Relaxed structures: amorphous C62Si38 at 2.567 g/cm³

A learned potential made each cell by melting and quenching, and DFT then relaxed it at 0 K.

A cell of the glass, at a fixed density (C62Si38), relaxed in r2SCAN+rVV10:
100
Lattice="10.5435 0 0 0 10.5435 0 0 0 10.5435" pbc="T T T"
C 3.553 0.814 0.106
C 9.62 7.383 0.362
C 6.299 0.513 0.48
Si 1.75 0.989 0.648
C 1.504 9.627 0.747
C 9.432 10.536 0.713
Si 10.167 1.724 1.113
Si 7.317 3.672 1.314
Si 10.349 9.024 1.274
Si 7.838 0.462 1.466
Si 4.267 4.355 1.547
Si 4.875 1.214 1.575
C 1.213 4.489 1.603
Si 6.194 6.688 1.647
Si 9.322 6.041 1.836
C 8.458 2.232 1.882
C 5.56 3.047 2.009
C 7.543 5.411 2.05
C 6.863 8.344 2.233
C 2.529 4.489 2.326
C 0.089 4.79 2.311
C 7.286 9.494 2.413
C 4.667 6.112 2.522
Si 2.129 9.005 2.57
Si 2.772 6.56 2.813
C 0.277 9.048 3.109
Si 8.731 2.137 3.725
C 9.551 6.288 3.763
Si 5.481 2.889 3.94
C 10.445 4.905 3.875
Si 7.644 5.849 3.941
Si 10.377 0.132 4.037
Si 4.089 1.041 4.027
Si 2.616 3.904 4.186
C 1.079 1.414 4.433
C 9.669 3.674 4.408
Si 5.207 5.985 4.394
Si 0.115 7.654 4.354
C 2.442 1.915 4.593
C 1.795 6.532 4.723
C 7.125 2.4 4.752
C 4.43 4.278 4.88
C 1.156 5.11 4.875
Si 8.046 4.022 5.224
Si 10.45 2.394 5.454
C 9.445 9.924 5.52
C 9.708 8.591 5.688
C 6.933 1.68 6.15
C 4.755 7.07 6.152
Si 5.024 0.867 6.307
Si 2.851 6.755 6.401
C 5.17 8.496 6.503
Si 2.411 1.821 6.597
C 4.291 9.584 6.681
Si 8.279 0.369 6.785
Si 4.245 4.062 6.789
C 0.846 2.789 7.024
C 7.979 3.854 7.044
C 2.814 9.45 7.007
Si 1.033 4.62 7.068
C 5.717 6.269 7.061
C 6.54 8.429 7.059
C 2.03 0.094 7.213
C 7.239 2.708 7.238
C 2.071 8.233 7.302
Si 9.096 8.16 7.334
C 4.071 2.239 7.387
C 2.786 5.135 7.4
C 6.825 7.112 7.396
C 5.551 5.056 7.661
C 7.546 9.368 7.656
C 0.853 0.117 7.962
C 8.101 6.733 8.141
C 0.797 8.254 8.108
C 8.936 1.183 8.444
Si 0.134 1.782 8.406
Si 8.65 4.905 8.526
C 0.209 9.506 8.493
C 0.04 5.163 8.837
Si 7.448 2.199 8.984
Si 3.138 5.146 9.316
C 7.471 9.369 9.259
Si 4.393 2.06 9.386
Si 5.971 4.901 9.493
Si 9.147 10.223 9.488
C 6.07 1.114 9.626
Si 0.522 6.955 9.557
C 3.608 6.961 9.828
Si 7.821 7.567 9.846
C 7.541 3.903 9.898
C 4.884 7.669 9.935
C 6.173 10.039 9.881
C 4.913 9.138 9.97
C 0.666 2.305 10.119
C 4.418 3.989 10.098
C 2.405 7.647 10.075
Si 1.113 4.174 10.192
C 6.103 6.762 10.287
C 3.695 9.807 10.281
C 2.518 9.018 10.463

A cell of the glass, at a fixed density (C62Si38), relaxed in r2SCAN+rVV10:
100
Lattice="10.5435 0 0 0 10.5435 0 0 0 10.5435" pbc="T T T"
C 10.379 3.833 0.014
C 3.705 9.737 0.144
Si 9.652 5.556 0.202
Si 6.45 0.714 0.384
C 3.393 8.361 0.448
Si 10.079 0.942 0.504
Si 8.764 2.779 0.555
C 4.868 10.241 0.748
C 2.28 5.683 0.98
C 9.226 9.815 1.092
C 2.633 2.621 1.173
Si 1.289 3.952 1.267
C 3.818 7.639 1.59
C 5.601 3.34 1.71
C 3.343 6.274 1.708
C 5.284 9.521 1.86
Si 5.952 5.239 1.994
C 6.956 0.665 2.161
C 0.379 1.114 2.244
Si 3.879 3.573 2.237
C 9.762 9.441 2.302
C 8.358 3.211 2.355
C 4.706 8.376 2.479
C 4.106 5.422 2.592
C 6.294 10.118 2.673
Si 6.797 2.342 2.774
C 0.282 10.326 2.816
Si 2.127 1.662 2.898
Si 10.218 5.628 2.868
C 0.495 3.904 2.992
Si 9.835 2.467 3.175
Si 7.978 4.912 3.228
C 9.357 8.509 3.347
C 3.185 2.926 3.806
C 0.972 6.539 3.839
C 5.181 8.36 3.843
C 1.058 9.973 3.908
C 6.305 9.481 3.986
Si 0.481 8.232 4.246
Si 7.838 8.395 4.22
Si 1.674 3.886 4.439
Si 3.854 5.842 4.387
C 1.887 0.546 4.457
C 6.334 2.294 4.614
C 1.908 5.779 4.802
C 4.803 7.41 4.832
C 9.634 1.583 4.893
Si 4.535 2.816 5.052
C 8.89 0.463 5.244
Si 6.94 0.551 5.185
Si 6.734 4.203 5.171
C 4.862 4.623 5.335
Si 0.741 1.985 5.616
C 7.997 8.125 6.047
C 5.184 7.386 6.173
C 0.546 8.221 6.16
Si 2.744 0.58 6.269
Si 9.452 9.362 6.295
Si 1.039 6.347 6.502
C 1.772 8.848 6.454
C 4.092 1.927 6.59
C 2.876 9.381 6.686
C 7.054 5.033 6.868
C 9.926 5.517 6.871
Si 5.211 5.584 6.883
Si 8.283 6.473 6.907
Si 6.299 8.684 6.911
C 6.453 0.028 6.974
C 1.303 1.432 7.363
C 9.798 4.382 7.65
Si 5.521 1.5 7.799
Si 3.573 3.089 7.979
C 9.416 9.971 8.023
Si 7.82 0.368 8.24
Si 7.984 4.086 8.19
C 1.832 2.478 8.433
C 4.131 4.955 8.364
C 7.356 2.235 8.54
Si 0.339 0.416 8.645
Si 2.259 5.622 8.552
C 8.1 7.006 8.728
Si 0.664 3.878 8.829
Si 9.247 8.425 9.086
Si 6.535 8.169 9.173
C 4.559 2.13 9.301
C 0.32 7.791 9.35
C 1.653 9.916 9.383
C 1.506 8.548 9.494
C 5.042 4.898 9.58
C 8.065 5.698 9.646
C 7.319 9.941 9.892
Si 2.889 1.793 10.027
C 0.426 6.583 10
C 2.757 10.51 9.979
C 7.168 2.392 10.09
C 2.405 7.781 10.225
Si 6.252 6.061 10.289
Si 5.557 3.293 10.358
C 1.819 6.488 10.447
C 8.493 9.372 10.536

A cell of the glass, at a fixed density (C62Si38), relaxed in r2SCAN+rVV10:
100
Lattice="10.5435 0 0 0 10.5435 0 0 0 10.5435" pbc="T T T"
Si 10.138 4.369 0.032
C 3.559 5.422 0.019
C 2.451 0.472 0.343
Si 10.049 7.174 0.293
C 6.214 1.267 0.391
C 0.855 8.411 0.366
Si 9.139 2.415 0.469
C 3.125 2.92 0.494
Si 6.781 3.001 0.489
Si 8.821 9.337 0.822
Si 6.526 8.605 1.235
C 6.407 5.637 1.364
C 3.343 5.663 1.402
C 1.875 0.267 1.65
Si 6.073 0.218 1.823
C 10.03 4.83 1.84
C 2.848 3.279 1.853
C 6.288 4.306 1.885
C 10.172 6.186 1.895
Si 3.943 7.306 2.05
Si 0.911 9.258 2.024
C 5.949 6.855 2.164
C 9.477 2.451 2.283
C 2.987 4.676 2.262
C 9.64 9.705 2.544
C 1.901 1.12 2.767
C 2.505 2.39 2.871
C 9.693 3.764 2.859
C 5.764 4.007 3.197
Si 9.682 0.963 3.343
Si 10.397 7.108 3.444
C 9.096 8.492 3.362
C 5.958 0.58 3.51
C 1.402 8.203 3.58
C 6.158 6.486 3.665
C 2.87 7.486 3.685
C 7.807 8.386 3.842
C 0.986 1.019 3.993
Si 3.103 5.432 3.988
C 5.289 5.181 4.086
Si 5.959 2.269 4.171
C 9.553 4.106 4.239
C 7.153 7.108 4.383
Si 7.178 10.084 4.462
Si 2.09 2.63 4.642
C 8.543 0.831 4.852
Si 0.031 5.435 4.962
Si 3.349 8.721 4.997
C 0.936 8.9 4.983
C 0.88 10.46 5.047
C 1.807 4.538 5.103
C 7.625 1.998 5.259
Si 8.482 3.581 5.625
C 4.93 2.484 5.73
C 2.09 9.855 5.66
Si 5.342 4.379 5.9
C 3.409 2.27 5.985
Si 7.644 6.47 6.124
Si 9.883 0.375 6.19
C 4.638 8.466 6.161
C 7.092 4.712 6.361
C 9.587 6.391 6.388
Si 10.447 8.068 6.529
Si 6.287 9.342 6.467
Si 6.471 1.77 6.798
Si 2.35 3.999 6.839
C 5.051 7.449 6.987
C 9.341 9.395 6.993
C 2.271 10.139 7.133
C 6.534 7.58 7.248
C 4.128 4.588 7.346
Si 2.837 1.371 7.546
C 9.235 3.591 7.487
C 1.424 7.858 7.652
C 6.579 0.138 7.799
Si 10.21 2.042 7.918
Si 7.389 3.64 7.896
C 1.325 5.327 7.947
Si 9.93 5.333 7.902
Si 3.882 6.312 7.938
C 1.998 6.622 7.856
C 1.476 2.587 7.992
C 1.994 9.159 8.035
Si 8.248 9.659 8.38
Si 4.667 3.532 8.851
C 4.031 1.532 9.087
Si 6.851 7.888 9.066
Si 1.572 3.996 9.257
Si 5.606 0.322 9.444
C 6.481 4.07 9.469
C 9.552 1.201 9.665
C 9.279 5.811 9.685
C 3.977 6.466 9.758
C 9.072 10.47 9.846
Si 2.059 9.367 9.912
C 5.62 8.968 10.038
C 3.359 4.029 10.095
Si 7.196 5.765 10.116
C 3.188 1.6 10.406
Si 3.998 8.186 10.446

A cell of the glass, at a fixed density (C62Si38), relaxed in r2SCAN+rVV10:
100
Lattice="10.5435 0 0 0 10.5435 0 0 0 10.5435" pbc="T T T"
C 1.539 0.274 0.044
C 4.932 3.284 0.028
C 1.422 8.316 0.16
C 7.305 1.043 0.546
C 9.987 2.367 0.45
C 9.542 6.688 0.702
C 3.578 9.453 0.704
Si 3.811 1.956 0.848
Si 9.004 8.514 0.773
C 2.671 8.346 0.937
C 7.62 4.033 0.981
C 4.934 9.538 1.071
Si 0.83 1.487 1.283
Si 1.502 4.513 1.5
C 2.248 2.737 1.611
Si 5.745 4.22 1.694
Si 9.15 3.313 1.856
C 2.806 7.305 1.946
Si 6.674 0.896 2.298
C 4.963 1.681 2.323
C 1.834 6.22 2.286
C 5.414 9.036 2.309
Si 10.44 6.307 2.403
C 10.428 4.452 2.568
Si 10.504 10.248 2.664
C 6.577 9.644 2.945
C 3.714 7.292 3.028
C 4.846 8.071 3.183
C 8.819 2.358 3.442
Si 2.571 2.543 3.441
C 4.361 2.025 3.548
C 7.559 1.801 3.59
C 1.45 10.18 3.728
C 2.037 0.884 4.097
C 6.852 8.949 4.133
Si 2.754 5.99 4.169
Si 0.136 4.093 4.435
C 5.678 8.045 4.407
C 9.62 2.551 4.598
C 2.084 4.069 4.56
Si 10.228 7.02 4.773
C 7.008 1.542 4.859
C 6.036 6.702 4.999
Si 2.041 8.993 5.065
Si 5.202 1.783 5.185
C 5.131 5.638 5.182
C 7.415 6.613 5.311
C 1.532 7.191 5.329
Si 8.257 8.318 5.356
C 9.254 1.816 5.737
C 8.04 5.41 5.749
C 9.612 5.393 5.688
Si 4.394 9.027 5.652
Si 2.676 0.971 5.851
C 7.911 1.305 5.878
C 5.712 4.529 5.877
C 4.481 0.362 6.138
Si 2.793 3.364 6.161
C 4.803 3.378 6.245
C 7.142 4.429 6.273
C 1.755 10.083 6.627
C 8.119 9.018 7.171
Si 10.16 1.492 7.321
Si 1.71 7.224 7.284
C 4.633 8.138 7.363
Si 7.647 0.314 7.497
Si 10.151 5.401 7.525
C 0.493 10.321 7.519
C 1.682 3.754 7.645
C 4.31 6.774 7.901
Si 2.901 9.137 7.863
Si 4.707 0.719 7.987
Si 5.206 2.982 8.024
Si 7.772 3.319 7.984
C 3.06 6.208 7.985
Si 6.347 8.638 8.051
C 0.904 2.567 8.232
C 0.092 7.104 8.249
Si 9.834 8.93 8.175
C 8.666 1.52 8.434
C 6.17 10.395 8.57
Si 1.539 0.843 8.767
C 9.098 4.474 8.822
C 3.239 0.11 8.941
Si 2.634 4.686 8.925
Si 5.4 5.684 8.926
C 4.462 4.124 9.364
Si 0 3.521 9.613
C 6.827 7.72 9.629
C 6.88 6.296 9.651
C 9.869 9.645 10.042
Si 0.52 6.717 10.11
Si 8.996 0.967 10.198
C 1.24 4.91 10.22
Si 8.293 5.425 10.404
C 0.795 9.542 10.448
Si 6.371 10.165 10.401
C 3.09 0.153 10.51
Si 6.743 2.726 10.535
C 7.34 8.632 10.538

A cell of the glass, at a fixed density (C62Si38), relaxed in r2SCAN+rVV10:
100
Lattice="10.5435 0 0 0 10.5435 0 0 0 10.5435" pbc="T T T"
Si 8.633 6.034 0.049
C 8.715 2.286 0.18
C 9.771 7.504 0.174
C 2.16 8.238 0.24
C 3.528 8.225 0.168
Si 7.732 0.595 0.261
C 1.73 0.046 0.629
Si 4.3 0.216 0.875
C 1.423 9.288 0.911
C 1.073 5.265 1.116
Si 6.022 8.088 1.114
C 0.999 1.234 1.181
C 4.346 8.885 1.301
Si 5.02 4.885 1.517
Si 10.353 8.624 1.53
C 2.187 2.26 1.609
C 6.17 3.298 1.657
Si 8.235 3.302 1.811
C 8.095 10.071 1.763
C 8.616 5.234 1.864
C 7.341 8.931 2.102
C 5.687 6.52 2.155
C 3.406 1.409 2.267
Si 1.965 4.059 2.316
Si 10.386 5.716 2.434
C 9.433 10.043 2.44
Si 10.535 0.967 2.725
C 4.002 8.287 2.702
C 3.76 4.385 2.915
Si 4.68 2.693 2.975
Si 7.438 6.263 2.957
C 4.618 7.095 3.087
C 0.198 7.5 3.07
C 7.858 8.044 3.106
C 9.454 2.496 3.159
Si 2.345 0.271 3.443
C 0.587 4.357 3.748
C 3.155 9.061 3.658
Si 9.407 8.707 3.83
C 10.064 3.423 4.069
Si 1.694 7.89 4.168
Si 4.019 5.712 4.341
C 5.319 2.164 4.616
C 5.678 0.76 4.837
Si 4.35 9.971 4.998
C 2.874 0.598 5.147
C 2.462 6.474 5.142
Si 7.824 6.178 5.309
Si 0.963 5.318 5.368
Si 7.353 0.763 5.487
C 10.085 9.183 5.548
C 0.824 8.669 5.624
Si 9.689 3.669 5.98
C 5.078 5.058 5.951
C 9.518 5.676 6.03
Si 5.384 3.238 6.06
C 2.758 1.212 6.252
C 4.692 8.83 6.477
Si 3.14 7.637 6.567
C 0.776 4.082 6.743
Si 6.262 7.461 6.667
C 9.551 9.813 6.724
C 7.421 2.202 6.758
C 1.633 8.767 6.783
C 8.169 10.185 6.79
C 8.575 2.822 7.172
C 5.218 5.918 7.26
C 2.71 1.605 7.501
C 6.169 2.322 7.639
Si 1.98 3.272 7.848
Si 10.335 5.416 7.795
C 1.271 9.643 7.811
C 10.446 10.112 7.848
C 3.931 6.621 7.897
C 4.478 9.568 7.969
C 7.611 10.337 8.078
Si 5.832 0.395 8.445
Si 2.81 10.5 8.466
Si 2.944 5.307 8.707
Si 7.652 7.754 8.651
C 6.513 3.292 8.873
Si 5.889 5.061 8.912
C 1.208 5.893 8.925
C 9.873 0.237 8.997
Si 8.36 3.302 9.044
Si 4.534 7.96 9.145
C 8.491 0.06 9.167
C 9.358 4.811 9.346
C 1.113 2.877 9.474
C 6.988 6.311 9.739
C 6.242 7.682 9.873
C 4.226 4.726 10.024
Si 0.515 4.5 10.053
Si 10.442 1.636 10.207
C 4.11 3.316 10.213
C 2.861 0.474 10.253
C 5.868 0.739 10.372
Si 2.618 2.332 10.357
Si 0.962 6.889 10.396
Si 5.777 2.592 10.491

A cell of the glass, at a fixed density (C62Si38), relaxed in r2SCAN+rVV10:
100
Lattice="10.5435 0 0 0 10.5435 0 0 0 10.5435" pbc="T T T"
Si 5.673 1.156 0.062
C 7.183 0.187 0.265
Si 10.14 6.204 0.362
Si 7.131 7.019 0.58
C 9.848 2.142 0.733
Si 4.104 5.921 0.668
Si 10.309 9.258 0.916
C 1.422 10.235 0.966
C 3.322 1.183 1.059
C 6.39 2.465 1.207
Si 1.489 4.287 1.302
Si 8.146 1.667 1.358
C 3.384 4.381 1.545
C 2.125 0.677 1.615
C 9.014 5.201 1.615
C 0.009 7.533 1.597
C 0.216 2.907 1.668
C 7.737 5.629 1.709
Si 7.043 9.715 1.84
Si 3.882 2.674 2.037
C 6.364 8.011 1.956
C 8.96 9.628 2.232
Si 4.504 7.502 2.345
C 5.679 2.511 2.375
Si 1.228 1.78 2.767
Si 10.05 4.257 2.922
C 1.163 5.166 2.95
Si 9.144 7.876 2.897
C 8.28 1.694 3.24
Si 0.89 6.976 3.159
C 3.258 8.63 3.218
C 7.296 7.654 3.25
C 6.041 10.371 3.338
Si 2.803 4.482 3.435
Si 6.745 5.845 3.416
C 2.73 2.64 3.527
C 4.923 6.241 3.624
Si 9.243 0.142 3.686
Si 6.533 1.573 3.795
C 2.095 8.303 3.872
Si 4.262 10.067 3.857
C 0.275 1.022 4.151
Si 9.574 2.525 4.341
C 9.993 7.05 4.383
C 3.908 5.6 4.466
Si 6.899 9.094 4.463
Si 3.056 1.276 4.714
C 7.597 4.906 4.664
C 8.382 10.007 5.197
C 1.308 0.624 5.253
Si 8.698 6.112 5.377
C 3.188 6.029 5.496
C 6.395 1.979 5.605
Si 1.662 9.337 5.647
C 4.393 9.304 5.594
C 5.59 8.616 5.662
Si 7.448 3.546 5.811
Si 0.453 6.784 6.023
C 8.97 2.536 6.096
C 3.889 1.803 6.274
Si 7.979 0.927 6.374
C 5.202 2.314 6.42
C 2.307 6.38 6.42
C 3.365 9.386 6.529
Si 9.058 9.015 6.613
C 9.865 5.402 6.733
C 8.046 7.419 6.739
C 0.306 8.486 6.745
Si 1.105 1.577 6.902
Si 10.25 3.547 6.972
Si 6.372 8.009 7.126
C 2.884 2.07 7.213
C 5.418 3.349 7.368
C 6.659 4.077 7.384
C 8.543 10.368 7.933
Si 8.601 6.142 8.005
C 3.1 3.121 8.105
C 4.322 3.822 8.102
Si 2.613 7.042 8.227
C 6.922 5.129 8.255
Si 3.959 9.133 8.312
C 5.821 8.996 8.509
Si 0.436 8.006 8.593
Si 10.161 0.506 8.696
C 4.463 4.987 8.82
C 2.076 3.624 8.879
C 5.787 5.475 9.124
Si 0.315 3.415 9.227
Si 7.481 9.514 9.332
C 3.306 5.679 9.439
C 9.392 7.08 9.413
C 2.112 4.864 9.482
C 0.49 9.562 9.566
C 3.14 10.144 9.711
C 10.149 1.914 9.947
C 8.336 8.016 10.074
C 1.802 9.939 10.184
C 0.848 4.988 10.27
C 5.779 6.106 10.35
C 3.916 0.535 10.489
